Relaxed structures: Ba2AuInO4

In Ba2AuInO4, one In atom in 4 was replaced by Al, Cd or Tl. All runs used one cell of 32 atoms, in which the atoms and the lattice relaxed.

Ba2AuInO4 (P4/mmm), relaxed in r2SCAN+rVV10:
{"group": "P4/mmm", "cell": {"a": 4.139, "c": 8.501}, "sites": [["Au", "1c", 0.5, 0.5, 0], ["Ba", "2g", 0, 0, 0.2745], ["In", "1d", 0.5, 0.5, 0.5], ["O", "2e", 0, 0.5, 0.5], ["O", "2h", 0.5, 0.5, 0.2345]]}

Ba2AuInO4 (P4/mmm), relaxed in HSE06:
{"group": "P4/mmm", "cell": {"a": 4.157, "c": 8.537}, "sites": [["Au", "1c", 0.5, 0.5, 0], ["Ba", "2g", 0, 0, 0.2775], ["In", "1d", 0.5, 0.5, 0.5], ["O", "2e", 0, 0.5, 0.5], ["O", "2h", 0.5, 0.5, 0.2335]]}

Ba2AuInO4 (P4/mmm), relaxed in HISS:
{"group": "P4/mmm", "cell": {"a": 4.137, "c": 8.494}, "sites": [["Au", "1c", 0.5, 0.5, 0], ["Ba", "2g", 0, 0, 0.2777], ["In", "1d", 0.5, 0.5, 0.5], ["O", "2e", 0, 0.5, 0.5], ["O", "2h", 0.5, 0.5, 0.2334]]}

Al substituting for In in Ba2AuInO4 (P4/mmm), 1 in 4, relaxed in r2SCAN:
{"group": "I4/mmm", "cell": {"a": 8.18, "c": 16.928}, "sites": [["Al", "2b", 0, 0, 0.5], ["Au", "4d", 0, 0.5, 0.25], ["Au", "4e", 0, 0, 0.2535], ["Ba", "16m", 0.2453, 0.2453, 0.3872], ["In", "2a", 0, 0, 0], ["In", "4c", 0, 0.5, 0], ["O", "4e", 0, 0, 0.1356], ["O", "4e", 0, 0, 0.3731], ["O", "8g", 0, 0.5, 0.1321], ["O", "8i", 0, 0.2515, 0], ["O", "8j", 0, 0.2322, 0.5]]}

Al substituting for In in Ba2AuInO4 (P4/mmm), 1 in 4, relaxed in PBEsol:
{"group": "I4/mmm", "cell": {"a": 8.135, "c": 16.82}, "sites": [["Al", "2b", 0, 0, 0.5], ["Au", "4d", 0, 0.5, 0.25], ["Au", "4e", 0, 0, 0.2541], ["Ba", "16m", 0.2452, 0.2452, 0.3874], ["In", "2a", 0, 0, 0], ["In", "4c", 0, 0.5, 0], ["O", "4e", 0, 0, 0.1363], ["O", "4e", 0, 0, 0.3738], ["O", "8g", 0, 0.5, 0.1322], ["O", "8i", 0, 0.2513, 0], ["O", "8j", 0, 0.2328, 0.5]]}

Al substituting for In in Ba2AuInO4 (P4/mmm), 1 in 4, relaxed in r2SCAN+rVV10:
{"group": "I4/mmm", "cell": {"a": 8.141, "c": 16.859}, "sites": [["Al", "2b", 0, 0, 0.5], ["Au", "4d", 0, 0.5, 0.25], ["Au", "4e", 0, 0, 0.2538], ["Ba", "16m", 0.2455, 0.2455, 0.3869], ["In", "2a", 0, 0, 0], ["In", "4c", 0, 0.5, 0], ["O", "4e", 0, 0, 0.1357], ["O", "4e", 0, 0, 0.3735], ["O", "8g", 0, 0.5, 0.132], ["O", "8i", 0, 0.2514, 0], ["O", "8j", 0, 0.2324, 0.5]]}

Al substituting for In in Ba2AuInO4 (P4/mmm), 1 in 4, relaxed in HSE06:
{"group": "I4/mmm", "cell": {"a": 8.174, "c": 16.939}, "sites": [["Al", "2b", 0, 0, 0.5], ["Au", "4d", 0, 0.5, 0.25], ["Au", "4e", 0, 0, 0.2531], ["Ba", "16m", 0.245, 0.245, 0.3884], ["In", "2a", 0, 0, 0], ["In", "4c", 0, 0.5, 0], ["O", "4e", 0, 0, 0.1357], ["O", "4e", 0, 0, 0.3721], ["O", "8g", 0, 0.5, 0.1325], ["O", "8i", 0, 0.2518, 0], ["O", "8j", 0, 0.2321, 0.5]]}

Al substituting for In in Ba2AuInO4 (P4/mmm), 1 in 4, relaxed in HISS:
{"group": "I4/mmm", "cell": {"a": 8.137, "c": 16.862}, "sites": [["Al", "2b", 0, 0, 0.5], ["Au", "4d", 0, 0.5, 0.25], ["Au", "4e", 0, 0, 0.2529], ["Ba", "16m", 0.2453, 0.2453, 0.3884], ["In", "2a", 0, 0, 0], ["In", "4c", 0, 0.5, 0], ["O", "4e", 0, 0, 0.1355], ["O", "4e", 0, 0, 0.3717], ["O", "8g", 0, 0.5, 0.1326], ["O", "8i", 0, 0.2518, 0], ["O", "8j", 0, 0.2324, 0.5]]}

Cd substituting for In in Ba2AuInO4 (P4/mmm), 1 in 4, spin-polarized, relaxed in r2SCAN:
{"group": "I4/mmm", "cell": {"a": 8.31, "c": 17.221}, "sites": [["Au", "4d", 0, 0.5, 0.25], ["Au", "4e", 0, 0, 0.2453], ["Ba", "16m", 0.2474, 0.2474, 0.3881], ["Cd", "2b", 0, 0, 0.5], ["In", "2a", 0, 0, 0], ["In", "4c", 0, 0.5, 0], ["O", "4e", 0, 0, 0.1295], ["O", "4e", 0, 0, 0.36], ["O", "8g", 0, 0.5, 0.1337], ["O", "8i", 0, 0.2503, 0], ["O", "8j", 0, 0.2539, 0.5]]}

Cd substituting for In in Ba2AuInO4 (P4/mmm), 1 in 4, spin-polarized, relaxed in PBEsol:
{"group": "I4/mmm", "cell": {"a": 8.266, "c": 17.112}, "sites": [["Au", "4d", 0, 0.5, 0.25], ["Au", "4e", 0, 0, 0.2456], ["Ba", "16m", 0.2472, 0.2472, 0.3886], ["Cd", "2b", 0, 0, 0.5], ["In", "2a", 0, 0, 0], ["In", "4c", 0, 0.5, 0], ["O", "4e", 0, 0, 0.13], ["O", "4e", 0, 0, 0.3603], ["O", "8g", 0, 0.5, 0.1338], ["O", "8i", 0, 0.2502, 0], ["O", "8j", 0, 0.2535, 0.5]]}

Cd substituting for In in Ba2AuInO4 (P4/mmm), 1 in 4, spin-polarized, relaxed in r2SCAN+rVV10:
{"group": "I4/mmm", "cell": {"a": 8.264, "c": 17.148}, "sites": [["Au", "4d", 0, 0.5, 0.25], ["Au", "4e", 0, 0, 0.2455], ["Ba", "16m", 0.2474, 0.2474, 0.3875], ["Cd", "2b", 0, 0, 0.5], ["In", "2a", 0, 0, 0], ["In", "4c", 0, 0.5, 0], ["O", "4e", 0, 0, 0.1294], ["O", "4e", 0, 0, 0.3606], ["O", "8g", 0, 0.5, 0.1335], ["O", "8i", 0, 0.2505, 0], ["O", "8j", 0, 0.2534, 0.5]]}

Cd substituting for In in Ba2AuInO4 (P4/mmm), 1 in 4, spin-polarized, relaxed in HSE06:
{"group": "I4/mmm", "cell": {"a": 8.272, "c": 17.248}, "sites": [["Au", "4d", 0, 0.5, 0.25], ["Au", "4e", 0, 0, 0.2448], ["Ba", "16m", 0.2477, 0.2477, 0.3877], ["Cd", "2b", 0, 0, 0.5], ["In", "2a", 0, 0, 0], ["In", "4c", 0, 0.5, 0], ["O", "4e", 0, 0, 0.1287], ["O", "4e", 0, 0, 0.3595], ["O", "8g", 0, 0.5, 0.1338], ["O", "8i", 0, 0.2517, 0], ["O", "8j", 0, 0.2519, 0.5]]}

Cd substituting for In in Ba2AuInO4 (P4/mmm), 1 in 4, spin-polarized, relaxed in HISS:
{"group": "I4/mmm", "cell": {"a": 8.229, "c": 17.174}, "sites": [["Au", "4d", 0, 0.5, 0.25], ["Au", "4e", 0, 0, 0.2446], ["Ba", "16m", 0.2477, 0.2477, 0.3879], ["Cd", "2b", 0, 0, 0.5], ["In", "2a", 0, 0, 0], ["In", "4c", 0, 0.5, 0], ["O", "4e", 0, 0, 0.1287], ["O", "4e", 0, 0, 0.3592], ["O", "8g", 0, 0.5, 0.1339], ["O", "8i", 0, 0.2519, 0], ["O", "8j", 0, 0.2515, 0.5]]}

Tl substituting for In in Ba2AuInO4 (P4/mmm), 1 in 4, relaxed in r2SCAN:
{"group": "I4/mmm", "cell": {"a": 8.358, "c": 17.181}, "sites": [["Au", "4d", 0, 0.5, 0.25], ["Au", "4e", 0, 0, 0.2465], ["Ba", "16m", 0.249, 0.249, 0.1122], ["In", "2a", 0, 0, 0], ["In", "4c", 0, 0.5, 0], ["O", "4e", 0, 0, 0.13], ["O", "4e", 0, 0, 0.362], ["O", "8g", 0, 0.5, 0.1332], ["O", "8i", 0, 0.2503, 0], ["O", "8j", 0, 0.2543, 0.5], ["Tl", "2b", 0, 0, 0.5]]}

Tl substituting for In in Ba2AuInO4 (P4/mmm), 1 in 4, relaxed in PBEsol:
{"group": "I4/mmm", "cell": {"a": 8.313, "c": 17.076}, "sites": [["Au", "4d", 0, 0.5, 0.25], ["Au", "4e", 0, 0, 0.2467], ["Ba", "16m", 0.2489, 0.2489, 0.112], ["In", "2a", 0, 0, 0], ["In", "4c", 0, 0.5, 0], ["O", "4e", 0, 0, 0.1302], ["O", "4e", 0, 0, 0.3621], ["O", "8g", 0, 0.5, 0.1333], ["O", "8i", 0, 0.2503, 0], ["O", "8j", 0, 0.2542, 0.5], ["Tl", "2b", 0, 0, 0.5]]}

Tl substituting for In in Ba2AuInO4 (P4/mmm), 1 in 4, relaxed in r2SCAN+rVV10:
{"group": "I4/mmm", "cell": {"a": 8.317, "c": 17.11}, "sites": [["Au", "4d", 0, 0.5, 0.25], ["Au", "4e", 0, 0, 0.2466], ["Ba", "16m", 0.249, 0.249, 0.1126], ["In", "2a", 0, 0, 0], ["In", "4c", 0, 0.5, 0], ["O", "4e", 0, 0, 0.13], ["O", "4e", 0, 0, 0.3622], ["O", "8g", 0, 0.5, 0.1331], ["O", "8i", 0, 0.2503, 0], ["O", "8j", 0, 0.2542, 0.5], ["Tl", "2b", 0, 0, 0.5]]}

Tl substituting for In in Ba2AuInO4 (P4/mmm), 1 in 4, relaxed in HSE06:
{"group": "I4/mmm", "cell": {"a": 8.353, "c": 17.177}, "sites": [["Au", "4d", 0, 0.5, 0.25], ["Au", "4e", 0, 0, 0.2468], ["Ba", "16m", 0.2489, 0.2489, 0.1111], ["In", "2a", 0, 0, 0], ["In", "4c", 0, 0.5, 0], ["O", "4e", 0, 0, 0.1306], ["O", "4e", 0, 0, 0.362], ["O", "8g", 0, 0.5, 0.1336], ["O", "8i", 0, 0.2503, 0], ["O", "8j", 0, 0.2539, 0.5], ["Tl", "2b", 0, 0, 0.5]]}

Tl substituting for In in Ba2AuInO4 (P4/mmm), 1 in 4, relaxed in HISS:
{"group": "I4/mmm", "cell": {"a": 8.31, "c": 17.089}, "sites": [["Au", "4d", 0, 0.5, 0.25], ["Au", "4e", 0, 0, 0.2468], ["Ba", "16m", 0.249, 0.249, 0.1111], ["In", "2a", 0, 0, 0], ["In", "4c", 0, 0.5, 0], ["O", "4e", 0, 0, 0.1307], ["O", "4e", 0, 0, 0.3621], ["O", "8g", 0, 0.5, 0.1336], ["O", "8i", 0, 0.2503, 0], ["O", "8j", 0, 0.2538, 0.5], ["Tl", "2b", 0, 0, 0.5]]}
